Relaxed structures from a DFT study of an adlayer of Cp on Si-terminated TaSi2(10-12)

They can include metastable forms and reference structures, such as a clean host or a free molecule. Learned potentials proposed many of the starting structures, and made any amorphous part.

A slab (C55H55Si80Ta36), relaxed in rev-vdW-DF2 with the first 60 atoms held:
226
Lattice="14.3049 0 0 -1.4219 14.2341 0 0 0 25" pbc="T T F"
Si 10.787 1.638 6
Si 6.519 2.264 6.038
Si -0.297 5.197 6
Si 9.74 5.822 6.038
Si 2.923 8.755 6
Si 12.961 9.381 6.038
Si 6.144 12.314 6
Si 1.877 12.939 6.038
Si 13.721 0.529 6.488
Si 2.636 4.087 6.488
Si 5.857 7.646 6.488
Si 9.078 11.204 6.488
Ta 8.317 0.564 6.88
Si 4.068 1.101 6.86
Ta 11.538 4.123 6.88
Si 7.289 4.66 6.86
Ta 0.454 7.681 6.88
Si 10.509 8.218 6.86
Ta 3.675 11.24 6.88
Si -0.575 11.777 6.86
Ta 0.257 3.004 7.31
Ta 3.478 6.563 7.31
Ta 6.698 10.121 7.31
Ta 9.919 13.68 7.31
Ta 1.67 0.107 7.74
Ta 4.891 3.665 7.74
Ta 8.112 7.224 7.74
Ta 11.332 10.782 7.74
Si 9.069 3.049 7.759
Si 12.289 6.607 7.759
Si 1.205 10.166 7.759
Si 4.426 13.724 7.759
Si 12.182 1.921 8.132
Si 1.098 5.48 8.132
Si 4.319 9.038 8.132
Si 7.539 12.597 8.132
Si 6.761 2.045 8.581
Si 2.493 2.671 8.62
Si 9.981 5.604 8.581
Si 5.714 6.229 8.62
Si 13.202 9.162 8.581
Si 8.935 9.788 8.62
Si 2.118 12.721 8.581
Si 12.156 13.346 8.62
Si 9.695 0.936 9.069
Si 12.915 4.494 9.069
Si 1.831 8.053 9.069
Si 5.052 11.611 9.069
Si 0.042 1.508 9.442
Si 3.263 5.067 9.442
Si 6.483 8.625 9.442
Si 9.704 12.184 9.442
Ta 4.291 0.971 9.461
Ta 7.512 4.53 9.461
Ta 10.733 8.088 9.461
Ta -0.351 11.647 9.461
Ta 10.536 3.411 9.891
Ta -0.548 6.97 9.891
Ta 2.672 10.528 9.891
Ta 5.893 14.087 9.891
Ta 11.953 0.514 10.275
Si 5.044 3.47 10.325
Ta 0.855 4.061 10.275
Si 8.255 6.987 10.286
Si 11.513 10.56 10.332
Ta 7.317 11.21 10.291
Si 0.426 14.117 10.337
Ta 4.085 7.654 10.361
Si 8.169 2.317 10.689
Si 11.389 5.875 10.671
Si 0.269 9.446 10.673
Si 3.56 12.978 10.746
Si 12.771 3.046 11.147
Si 1.697 6.643 11.133
Si 4.949 10.241 11.13
Si 8.145 13.761 11.138
Si 2.641 2.42 11.249
Si 9.141 9.58 11.191
Si 12.31 13.082 11.219
Si 5.832 6.037 11.296
Si 8.864 4.913 11.676
Si 1.139 11.962 11.736
Si 5.659 1.345 11.768
Si 12.056 8.465 11.751
Ta 3.396 4.934 12.002
Ta 6.798 8.57 11.954
Ta 9.944 12.073 11.987
Ta 0.222 1.376 12.096
Si 13.499 5.433 12.117
Si 2.411 9.015 12.077
Si 10.386 1.863 12.163
Si 5.768 12.589 12.161
Ta 9.739 7.328 12.326
Ta 6.524 3.821 12.433
Ta 3.306 0.193 12.47
Ta 12.954 10.835 12.502
Ta 0.036 7.963 12.711
Ta 7.948 0.835 12.804
Ta 11.107 4.401 12.753
Si 12.168 0.351 12.877
Si 1.002 3.924 12.877
Si 7.636 11.155 12.873
Ta 3.418 11.451 12.884
Si 7.395 6.323 13.113
Si 4.467 8.352 13.082
Si -0.48 13.232 13.097
Si 4.177 2.769 13.167
Si 10.542 9.855 13.22
Si 8.839 3.179 13.468
Si 1.006 10.235 13.614
Si 4.257 13.88 13.644
Si 1.567 6.154 13.688
Si 12.035 6.655 13.663
Si 8.532 13.623 13.75
Si 13.131 3.174 13.852
Si 5.736 10.189 13.95
H 0.4 1.528 14.131
H 4.152 5.061 14.063
C 3.495 5.949 14.227
C 1.056 0.621 14.335
H 6.79 3.517 14.533
C 4.284 7.18 14.608
C 2.462 0.846 14.674
H 2.779 1.883 14.687
H 5.371 6.946 14.729
H 12.941 8.872 14.675
H 8.004 0.537 14.846
H 10.801 4.441 14.815
C 12.237 9.68 14.858
C 5.787 3.768 14.968
C 9.768 3.95 14.993
H 4.994 1.728 15.1
C 4.699 2.784 15.107
H 8.153 8.345 15.115
C 6.927 0.234 15.192
H 2.277 9.187 15.211
C 10.81 9.387 15.178
H 3.701 11.468 15.215
H 9.722 12.312 15.224
C 2.452 5.737 15.331
H 10.472 8.361 15.314
H 5.894 12.243 15.28
H 12.417 13.509 15.298
C -0.859 13.852 15.251
H 12.274 0.468 15.438
C 1.793 10.166 15.421
H 10.519 1.865 15.472
H 12.779 5.426 15.505
H 8.566 5.802 15.527
C 12.498 6.5 15.6
C 12.581 10.856 15.55
H -0.734 11.29 15.58
C 9.176 13.204 15.59
H 2.226 4.728 15.664
C 6.545 9.825 15.75
H 7.211 10.71 15.701
C 2.737 0.025 15.817
H 1.454 2.723 15.755
C 9.895 2.698 15.775
C 13.495 2.865 15.825
C 8.884 4.803 15.818
C 2.796 11.196 15.783
C 5.587 13.125 15.829
H 13.284 1.783 15.883
H 0.329 7.219 15.896
C 3.684 7.625 15.896
C 7.432 8.633 15.876
C 5.677 4.686 16.001
C 10.138 14.213 16.09
H 6.311 5.554 16.161
C 10.436 10.374 16.157
C 0.187 13.531 16.153
H 3.689 0.012 16.348
C 6.628 1.125 16.343
H 6.653 2.205 16.309
C 0.586 3.103 16.275
C 4.01 3.163 16.343
C 2.699 6.795 16.305
C -0.68 7.168 16.296
H 10.384 6.213 16.414
H 4.04 8.491 16.448
C 11.483 11.258 16.352
C 11.377 6.618 16.568
C 0.965 10.031 16.637
H 0.128 9.353 16.723
H 9.474 10.394 16.663
H 3.203 2.601 16.807
C 8.406 12.854 16.805
C 9.164 2.813 16.925
H 11.604 3.575 16.915
C 12.687 3.568 16.871
C 4.611 4.283 16.864
H 7.66 12.073 16.873
C 8.548 4.114 16.953
C 5.801 9.841 17.041
H 11.462 12.125 17.012
H 0.106 12.812 16.963
C 7.238 8.054 17.094
C 2.565 11.607 17.065
H 2.137 6.9 17.235
C 5.302 13.232 17.159
H 5.02 10.55 17.291
C 11.362 0.206 17.418
C 0.585 3.833 17.424
C 6.494 0.38 17.476
H 7.78 7.192 17.488
C 13.209 7.579 17.529
C 1.445 10.868 17.598
H 3.135 12.355 17.61
H 9.055 2.04 17.683
H 7.887 4.47 17.743
C 11.81 7.255 17.689
C 13.521 4.111 17.798
H 4.324 4.8 17.779
C 6.226 8.804 17.815
H 5.328 12.425 17.887
C 8.864 13.581 17.865
H 11.906 0.924 18.033
H 1.467 4.16 17.977
H -0.479 8.057 18.291
H 6.303 0.778 18.473
H 11.21 7.474 18.573
H 1.058 10.969 18.612
H 13.209 4.672 18.678
H 5.855 8.558 18.81
H 8.497 13.511 18.889

A slab (C55H55Si80Ta36), relaxed in rev-vdW-DF2 with the first 60 atoms held:
226
Lattice="14.3049 0 0 -1.4219 14.2341 0 0 0 25" pbc="T T F"
Si 10.787 1.638 6
Si 6.519 2.264 6.038
Si -0.297 5.197 6
Si 9.74 5.822 6.038
Si 2.923 8.755 6
Si 12.961 9.381 6.038
Si 6.144 12.314 6
Si 1.877 12.939 6.038
Si 13.721 0.529 6.488
Si 2.636 4.087 6.488
Si 5.857 7.646 6.488
Si 9.078 11.204 6.488
Ta 8.317 0.564 6.88
Si 4.068 1.101 6.86
Ta 11.538 4.123 6.88
Si 7.289 4.66 6.86
Ta 0.454 7.681 6.88
Si 10.509 8.218 6.86
Ta 3.675 11.24 6.88
Si -0.575 11.777 6.86
Ta 0.257 3.004 7.31
Ta 3.478 6.563 7.31
Ta 6.698 10.121 7.31
Ta 9.919 13.68 7.31
Ta 1.67 0.107 7.74
Ta 4.891 3.665 7.74
Ta 8.112 7.224 7.74
Ta 11.332 10.782 7.74
Si 9.069 3.049 7.759
Si 12.289 6.607 7.759
Si 1.205 10.166 7.759
Si 4.426 13.724 7.759
Si 12.182 1.921 8.132
Si 1.098 5.48 8.132
Si 4.319 9.038 8.132
Si 7.539 12.597 8.132
Si 6.761 2.045 8.581
Si 2.493 2.671 8.62
Si 9.981 5.604 8.581
Si 5.714 6.229 8.62
Si 13.202 9.162 8.581
Si 8.935 9.788 8.62
Si 2.118 12.721 8.581
Si 12.156 13.346 8.62
Si 9.695 0.936 9.069
Si 12.915 4.494 9.069
Si 1.831 8.053 9.069
Si 5.052 11.611 9.069
Si 0.042 1.508 9.442
Si 3.263 5.067 9.442
Si 6.483 8.625 9.442
Si 9.704 12.184 9.442
Ta 4.291 0.971 9.461
Ta 7.512 4.53 9.461
Ta 10.733 8.088 9.461
Ta -0.351 11.647 9.461
Ta 10.536 3.411 9.891
Ta -0.548 6.97 9.891
Ta 2.672 10.528 9.891
Ta 5.893 14.087 9.891
Ta 11.951 0.525 10.28
Si 5.05 3.46 10.331
Ta 0.853 4.058 10.277
Si 8.252 6.997 10.281
Si 11.484 10.57 10.288
Ta 7.327 11.208 10.319
Si 0.429 14.129 10.314
Ta 4.082 7.655 10.363
Si 8.167 2.316 10.707
Si 11.394 5.881 10.664
Si 0.275 9.432 10.652
Si 3.558 12.968 10.739
Si 12.782 3.047 11.143
Si 1.705 6.638 11.136
Si 4.952 10.229 11.109
Si 2.649 2.419 11.24
Si 12.316 13.135 11.206
Si 8.144 13.772 11.157
Si 5.821 6.029 11.297
Si 9.158 9.613 11.294
Si 8.858 4.931 11.675
Si 1.153 11.956 11.697
Si 5.676 1.348 11.804
Si 12.035 8.501 11.808
Ta 3.404 4.907 12.018
Ta 6.797 8.575 11.975
Ta 9.973 12.104 11.986
Ta 0.244 1.371 12.102
Si 13.508 5.442 12.122
Si 2.36 9.02 12.099
Si 5.783 12.602 12.13
Si 10.377 1.894 12.163
Ta 9.72 7.339 12.324
Ta 13 10.893 12.312
Ta 3.334 0.162 12.403
Ta 6.51 3.813 12.454
Ta 11.119 4.421 12.744
Ta 0.018 7.978 12.729
Ta 7.979 0.871 12.837
Si 12.178 0.437 12.905
Si 1.022 3.875 12.88
Si 7.636 11.196 12.937
Ta 3.416 11.388 12.851
Si -0.451 13.224 13.049
Si 7.362 6.322 13.12
Si 4.435 8.429 13.081
Si 4.135 2.704 13.227
Si 10.66 9.947 13.294
Si 8.859 3.239 13.476
Si 1.545 6.113 13.645
Si 12.011 6.7 13.624
Si 0.899 10.318 13.614
Si 4.243 13.726 13.609
Si 13.143 3.157 13.826
Si 8.642 13.692 13.785
Si 5.742 10.206 14.039
H 4.15 5.093 14.09
H 0.516 1.388 14.171
C 3.461 5.966 14.225
C 0.827 0.327 14.457
H 3.043 0.872 14.533
H 6.798 3.391 14.614
C 4.197 7.234 14.587
H 5.276 7.005 14.738
H 10.835 4.573 14.751
C 2.225 0.234 14.927
C 5.793 3.587 15.046
C 9.798 4.071 14.971
H 8.427 0.889 15.126
H 5.075 1.51 15.122
H 11.715 8.855 15.109
C 4.748 2.554 15.15
C 10.876 9.576 15.201
H 5.717 12.817 15.186
C 2.414 5.755 15.319
H 13.037 5.595 15.39
H 8.661 5.997 15.366
H 1.657 9.195 15.398
H 9.845 12.46 15.423
C 5.174 13.755 15.391
H 11.845 13.756 15.436
C 12.641 6.63 15.494
H 0.398 7.598 15.544
C 1.47 10.296 15.477
C -1.394 13.944 15.513
C 7.434 0.719 15.582
H 7.079 7.505 15.623
H 9.175 8.131 15.611
H 3.703 10.75 15.645
H 10.601 2.065 15.661
H 1.46 2.384 15.671
H 2.188 4.745 15.657
C 8.966 5.025 15.744
H 7.415 10.044 15.708
C 9.082 13.231 15.664
C 13.535 2.865 15.777
H 12.119 11.398 15.773
H 13.152 1.83 15.854
C 10.016 2.946 15.907
C 3.568 7.696 15.854
C 9.725 9.007 15.942
C 6.383 9.655 15.85
C 5.563 4.542 16.02
C -0.567 7.478 16.031
C 11.308 10.725 16.042
H 7.356 11.83 16.035
C 2.715 10.818 16.1
C 0.659 2.899 16.189
H 6.147 5.444 16.182
C 0.795 13.87 16.174
C 3.965 2.935 16.322
C 2.606 6.841 16.272
C 6.599 8.239 16.265
H 3.876 8.591 16.388
H -0.608 10.249 16.389
C 7.981 12.613 16.433
H 11.935 0.609 16.453
H 10.666 6.147 16.528
C 0.438 10.496 16.519
C -0.552 13.554 16.527
C 4.266 13.747 16.537
C 11.62 6.659 16.567
C 9.645 14.216 16.626
C 6.992 1.377 16.706
H 3.163 2.337 16.746
H 3.509 12.992 16.684
C 12.874 3.727 16.804
C 4.456 4.117 16.823
H 1.665 13.678 16.791
H 11.81 3.911 16.863
C 8.747 4.51 16.991
H 7.378 2.308 17.098
C 9.405 3.229 17.094
C 9.517 9.733 17.076
C 5.783 10.276 17.069
C 10.516 10.782 17.148
H 2.025 6.942 17.19
H 5.5 11.324 17.152
C 5.929 0.622 17.303
C 0.794 3.658 17.311
C 13.404 7.888 17.291
C 2.445 11.145 17.398
H -0.859 13.047 17.438
C 12.088 7.395 17.612
C 6.216 8.079 17.56
C 13.803 4.174 17.691
H 4.075 4.66 17.688
C 1.036 10.963 17.65
C 7.91 13.155 17.679
H 1.724 3.863 17.84
H 8.173 4.988 17.784
H 8.735 9.56 17.815
C 8.955 14.15 17.8
H 10.577 11.529 17.941
H 9.405 2.584 17.971
H -0.275 8.475 17.958
H 6.295 7.162 18.146
C 5.695 9.342 18.055
H 3.175 11.454 18.146
H 5.395 0.91 18.209
H 13.604 4.821 18.544
H 11.559 7.582 18.546
H 7.193 12.891 18.456
H 0.541 11.159 18.602
H 10.592 0.503 18.694
H 5.306 9.507 19.059

A slab (C55H55Si80Ta36), relaxed in rev-vdW-DF2 with the first 60 atoms held:
226
Lattice="14.3049 0 0 -1.4219 14.2341 0 0 0 25" pbc="T T F"
Si 10.787 1.638 6
Si 6.519 2.264 6.038
Si -0.297 5.197 6
Si 9.74 5.822 6.038
Si 2.923 8.755 6
Si 12.961 9.381 6.038
Si 6.144 12.314 6
Si 1.877 12.939 6.038
Si 13.721 0.529 6.488
Si 2.636 4.087 6.488
Si 5.857 7.646 6.488
Si 9.078 11.204 6.488
Ta 8.317 0.564 6.88
Si 4.068 1.101 6.86
Ta 11.538 4.123 6.88
Si 7.289 4.66 6.86
Ta 0.454 7.681 6.88
Si 10.509 8.218 6.86
Ta 3.675 11.24 6.88
Si -0.575 11.777 6.86
Ta 0.257 3.004 7.31
Ta 3.478 6.563 7.31
Ta 6.698 10.121 7.31
Ta 9.919 13.68 7.31
Ta 1.67 0.107 7.74
Ta 4.891 3.665 7.74
Ta 8.112 7.224 7.74
Ta 11.332 10.782 7.74
Si 9.069 3.049 7.759
Si 12.289 6.607 7.759
Si 1.205 10.166 7.759
Si 4.426 13.724 7.759
Si 12.182 1.921 8.132
Si 1.098 5.48 8.132
Si 4.319 9.038 8.132
Si 7.539 12.597 8.132
Si 6.761 2.045 8.581
Si 2.493 2.671 8.62
Si 9.981 5.604 8.581
Si 5.714 6.229 8.62
Si 13.202 9.162 8.581
Si 8.935 9.788 8.62
Si 2.118 12.721 8.581
Si 12.156 13.346 8.62
Si 9.695 0.936 9.069
Si 12.915 4.494 9.069
Si 1.831 8.053 9.069
Si 5.052 11.611 9.069
Si 0.042 1.508 9.442
Si 3.263 5.067 9.442
Si 6.483 8.625 9.442
Si 9.704 12.184 9.442
Ta 4.291 0.971 9.461
Ta 7.512 4.53 9.461
Ta 10.733 8.088 9.461
Ta -0.351 11.647 9.461
Ta 10.536 3.411 9.891
Ta -0.548 6.97 9.891
Ta 2.672 10.528 9.891
Ta 5.893 14.087 9.891
Ta 11.954 0.527 10.28
Si 5.053 3.459 10.336
Ta 0.855 4.06 10.277
Si 8.249 6.997 10.283
Si 11.475 10.565 10.276
Ta 7.325 11.211 10.316
Si 0.433 14.136 10.323
Ta 4.084 7.657 10.366
Si 0.284 9.43 10.642
Si 8.165 2.312 10.705
Si 11.392 5.876 10.665
Si 3.553 12.972 10.746
Si 12.779 3.051 11.147
Si 1.7 6.643 11.134
Si 4.952 10.231 11.108
Si 2.674 2.43 11.23
Si 12.322 13.138 11.201
Si 8.145 13.77 11.153
Si 5.823 6.033 11.309
Si 9.156 9.611 11.294
Si 8.874 4.925 11.681
Si 1.145 11.964 11.713
Si 5.655 1.331 11.835
Si 12.03 8.49 11.795
Ta 3.399 4.927 12.012
Ta 6.792 8.58 11.981
Ta 9.976 12.1 11.973
Ta 0.274 1.393 12.069
Si 13.505 5.454 12.116
Si 2.364 9.018 12.092
Si 5.764 12.616 12.147
Si 10.385 1.883 12.156
Ta 9.72 7.338 12.325
Ta 12.989 10.866 12.279
Ta 3.263 0.174 12.487
Ta 6.535 3.819 12.454
Ta 0.017 7.983 12.721
Ta 7.976 0.866 12.848
Ta 11.136 4.41 12.755
Ta 3.405 11.389 12.847
Si 12.209 0.44 12.902
Si 1.009 3.927 12.876
Si 7.631 11.204 12.92
Si 7.386 6.329 13.121
Si 4.436 8.44 13.107
Si -0.489 13.163 13.075
Si 4.173 2.769 13.212
Si 10.669 9.952 13.288
Si 8.884 3.217 13.484
Si 12.003 6.71 13.611
Si 0.897 10.305 13.598
Si 4.186 13.733 13.646
Si 1.556 6.149 13.666
Si 8.649 13.642 13.763
Si 13.175 3.149 13.865
Si 5.725 10.26 14.03
H 0.72 1.608 14.061
H 4.141 5.117 14.116
C 1.238 0.603 14.213
C 3.449 5.981 14.25
H 6.871 3.467 14.572
C 4.18 7.254 14.619
C 2.571 0.629 14.813
H 10.856 4.531 14.758
H 5.255 7.03 14.8
H 8.436 0.726 14.939
H 3.07 1.579 14.914
H 12.284 13.743 14.913
C -0.934 13.788 14.95
C 5.869 3.714 14.995
C 9.844 3.981 14.996
H 5.117 1.66 15.125
C 4.804 2.711 15.144
H 11.706 8.863 15.105
C 10.887 9.605 15.198
H 5.635 12.762 15.218
C 2.39 5.755 15.346
C 7.408 0.697 15.385
H 13.007 5.673 15.4
H 1.769 9.238 15.36
C 1.505 10.326 15.448
H 9.625 12.194 15.361
C 5.136 13.724 15.422
H 8.662 5.859 15.488
C 12.614 6.716 15.472
H 10.714 1.964 15.597
H 0.396 7.633 15.575
H 7.119 7.673 15.559
H 9.143 8.209 15.579
H 3.707 10.928 15.586
C 9.111 13.139 15.627
H 2.175 4.743 15.694
H 7.383 10.265 15.73
C 9.033 4.897 15.838
H 12.179 11.385 15.795
C 10.139 2.837 15.894
C 13.475 2.838 15.854
C 3.529 7.715 15.878
C 9.719 9.061 15.93
C 6.382 9.8 15.86
H 12.425 0.122 16
H 12.895 1.902 15.951
C 5.712 4.67 15.987
C -0.576 7.516 16.047
C 1.107 13.984 15.954
H 1.257 1.932 16.091
H 6.341 5.543 16.137
C 11.352 10.729 16.055
C 2.724 10.923 16.059
C -0.121 13.376 16.051
C 6.632 8.377 16.23
C 4.063 3.129 16.333
C 2.577 6.848 16.295
C 0.544 2.679 16.405
H 3.826 8.616 16.412
H -0.541 10.113 16.402
H 7.186 12.237 16.432
C 10.046 14.015 16.377
C 7.097 1.468 16.487
H 10.606 6.279 16.459
C 11.578 6.751 16.532
C 0.492 10.413 16.523
C 8.033 12.882 16.612
H 7.517 2.433 16.732
C 12.893 3.898 16.729
H 11.867 4.234 16.691
C 4.382 13.832 16.667
H 1.915 13.893 16.671
H 3.23 2.587 16.773
C 4.614 4.292 16.82
H -0.446 12.698 16.831
H 3.667 13.096 17.007
C 9.595 3.084 17.12
C 8.906 4.354 17.084
C 9.534 9.772 17.076
C 5.745 10.358 17.089
H 1.994 6.947 17.212
C 10.567 10.786 17.167
H 5.436 11.394 17.211
C 6.123 0.782 17.28
C 13.397 7.878 17.321
C 0.726 3.55 17.438
C 2.466 11.172 17.378
C 6.229 8.158 17.509
C 10.985 0.004 17.631
C 13.818 4.31 17.637
C 12.06 7.424 17.611
H 4.267 4.854 17.687
C 1.086 10.87 17.66
H 8.748 9.61 17.813
C 8.305 13.534 17.777
H 8.361 4.796 17.919
H 9.64 2.414 17.977
H 1.629 3.646 18.042
H -0.266 8.411 18.02
C 5.674 9.39 18.042
H 10.656 11.514 17.974
H 6.309 7.219 18.059
H 3.192 11.483 18.129
H 5.701 1.16 18.211
H 11.474 0.599 18.403
H 13.662 5.074 18.397
H 11.527 7.595 18.546
H 0.603 10.995 18.63
H 7.683 13.523 18.672
H 5.271 9.512 19.048

A slab (C55H55Si80Ta36), relaxed in rev-vdW-DF2 with the first 60 atoms held:
226
Lattice="14.3049 0 0 -1.4219 14.2341 0 0 0 25" pbc="T T F"
Si 10.787 1.638 6
Si 6.519 2.264 6.038
Si -0.297 5.197 6
Si 9.74 5.822 6.038
Si 2.923 8.755 6
Si 12.961 9.381 6.038
Si 6.144 12.314 6
Si 1.877 12.939 6.038
Si 13.721 0.529 6.488
Si 2.636 4.087 6.488
Si 5.857 7.646 6.488
Si 9.078 11.204 6.488
Ta 8.317 0.564 6.88
Si 4.068 1.101 6.86
Ta 11.538 4.123 6.88
Si 7.289 4.66 6.86
Ta 0.454 7.681 6.88
Si 10.509 8.218 6.86
Ta 3.675 11.24 6.88
Si -0.575 11.777 6.86
Ta 0.257 3.004 7.31
Ta 3.478 6.563 7.31
Ta 6.698 10.121 7.31
Ta 9.919 13.68 7.31
Ta 1.67 0.107 7.74
Ta 4.891 3.665 7.74
Ta 8.112 7.224 7.74
Ta 11.332 10.782 7.74
Si 9.069 3.049 7.759
Si 12.289 6.607 7.759
Si 1.205 10.166 7.759
Si 4.426 13.724 7.759
Si 12.182 1.921 8.132
Si 1.098 5.48 8.132
Si 4.319 9.038 8.132
Si 7.539 12.597 8.132
Si 6.761 2.045 8.581
Si 2.493 2.671 8.62
Si 9.981 5.604 8.581
Si 5.714 6.229 8.62
Si 13.202 9.162 8.581
Si 8.935 9.788 8.62
Si 2.118 12.721 8.581
Si 12.156 13.346 8.62
Si 9.695 0.936 9.069
Si 12.915 4.494 9.069
Si 1.831 8.053 9.069
Si 5.052 11.611 9.069
Si 0.042 1.508 9.442
Si 3.263 5.067 9.442
Si 6.483 8.625 9.442
Si 9.704 12.184 9.442
Ta 4.291 0.971 9.461
Ta 7.512 4.53 9.461
Ta 10.733 8.088 9.461
Ta -0.351 11.647 9.461
Ta 10.536 3.411 9.891
Ta -0.548 6.97 9.891
Ta 2.672 10.528 9.891
Ta 5.893 14.087 9.891
Ta 11.953 0.526 10.279
Si 5.052 3.459 10.336
Ta 0.855 4.06 10.277
Si 8.249 6.997 10.283
Si 11.475 10.564 10.276
Ta 7.325 11.211 10.315
Si 0.432 14.136 10.322
Ta 4.084 7.657 10.366
Si 0.284 9.43 10.642
Si 8.166 2.312 10.705
Si 11.391 5.876 10.665
Si 3.554 12.973 10.745
Si 12.779 3.051 11.147
Si 1.7 6.643 11.134
Si 4.952 10.231 11.108
Si 2.673 2.43 11.232
Si 12.322 13.137 11.202
Si 8.146 13.77 11.152
Si 5.822 6.033 11.309
Si 9.156 9.611 11.293
Si 8.874 4.926 11.68
Si 1.145 11.964 11.713
Si 5.656 1.331 11.834
Si 12.03 8.49 11.795
Ta 3.399 4.927 12.013
Ta 6.792 8.58 11.982
Ta 9.976 12.099 11.973
Ta 0.272 1.392 12.069
Si 13.504 5.453 12.116
Si 2.365 9.017 12.092
Si 5.763 12.615 12.144
Si 10.386 1.881 12.159
Ta 9.72 7.338 12.325
Ta 12.99 10.865 12.279
Ta 3.265 0.175 12.486
Ta 6.535 3.819 12.453
Ta 0.017 7.983 12.72
Ta 7.976 0.866 12.847
Ta 11.135 4.41 12.755
Ta 3.405 11.39 12.846
Si 12.207 0.433 12.902
Si 1.008 3.927 12.877
Si 7.63 11.203 12.919
Si 7.386 6.329 13.12
Si 4.436 8.438 13.108
Si -0.487 13.162 13.073
Si 4.176 2.769 13.211
Si 10.669 9.951 13.288
Si 8.883 3.217 13.482
Si 12.004 6.71 13.611
Si 0.898 10.304 13.599
Si 4.19 13.732 13.645
Si 1.554 6.149 13.668
Si 8.637 13.633 13.763
Si 13.172 3.146 13.865
Si 5.721 10.262 14.03
H 0.704 1.601 14.062
H 4.138 5.114 14.118
C 1.236 0.601 14.209
C 3.448 5.98 14.251
H 6.871 3.469 14.574
C 4.182 7.253 14.62
C 2.572 0.643 14.8
H 10.85 4.534 14.758
H 5.256 7.027 14.8
H 8.436 0.74 14.942
H 3.05 1.604 14.906
H 12.298 13.723 14.923
C -0.92 13.777 14.949
C 5.869 3.713 14.997
C 9.838 3.984 14.996
H 5.116 1.658 15.124
C 4.805 2.708 15.143
H 11.704 8.86 15.107
C 10.894 9.611 15.198
H 5.651 12.763 15.21
C 2.389 5.756 15.348
C 7.41 0.699 15.39
H 12.999 5.669 15.401
H 1.778 9.232 15.355
C 1.505 10.317 15.449
H 9.603 12.184 15.366
C 5.145 13.72 15.42
H 8.651 5.861 15.48
C 12.608 6.713 15.474
H 10.709 1.969 15.603
H 0.39 7.625 15.596
H 7.127 7.684 15.552
H 9.14 8.233 15.598
H 3.7 10.941 15.594
C 9.1 13.136 15.629
H 2.173 4.744 15.697
H 7.379 10.281 15.731
C 9.022 4.901 15.832
H 12.204 11.383 15.777
C 10.131 2.842 15.896
C 13.467 2.831 15.855
C 3.532 7.715 15.88
C 9.725 9.082 15.939
C 6.381 9.807 15.859
C 1.125 13.996 15.942
H 12.424 0.114 15.958
H 12.883 1.899 15.95
C 5.708 4.669 15.988
C 11.372 10.736 16.045
C -0.094 13.373 16.045
H 1.243 1.913 16.1
H 6.335 5.544 16.138
C -0.585 7.506 16.062
C 2.716 10.923 16.066
C 6.64 8.385 16.226
C 4.061 3.126 16.332
C 2.578 6.85 16.297
C 0.534 2.667 16.409
H 10.59 6.278 16.444
H 3.831 8.615 16.413
H -0.541 10.081 16.399
C 10.051 14.014 16.356
C 7.09 1.463 16.494
C 11.563 6.745 16.527
C 0.488 10.39 16.522
H 7.18 12.255 16.474
C 8.034 12.899 16.631
H 7.503 2.431 16.744
C 12.889 3.895 16.726
H 11.864 4.234 16.687
C 4.388 13.818 16.663
H 1.939 13.914 16.652
H 3.229 2.583 16.77
C 4.61 4.289 16.82
H -0.404 12.687 16.824
H 3.676 13.076 16.997
C 9.583 3.09 17.12
C 8.891 4.359 17.079
C 9.551 9.803 17.081
C 5.741 10.359 17.09
H 1.997 6.95 17.214
C 10.594 10.809 17.161
H 5.426 11.393 17.215
C 6.119 0.768 17.281
C 13.38 7.863 17.335
C 0.72 3.539 17.439
C 2.454 11.165 17.385
C 6.238 8.16 17.505
C 11.009 0.022 17.613
C 13.815 4.305 17.635
C 12.039 7.41 17.613
H 4.261 4.85 17.686
C 1.076 10.848 17.663
H 8.766 9.654 17.823
C 8.327 13.561 17.785
H 8.344 4.803 17.911
H 9.626 2.422 17.978
H 1.622 3.631 18.045
H -0.288 8.392 18.04
C 5.676 9.388 18.041
H 10.692 11.541 17.962
H 6.323 7.221 18.052
H 3.173 11.482 18.139
H 5.693 1.14 18.212
H 11.511 0.626 18.371
H 13.661 5.071 18.393
H 11.499 7.579 18.544
H 0.589 10.965 18.631
H 7.718 13.564 18.689
H 5.273 9.505 19.047
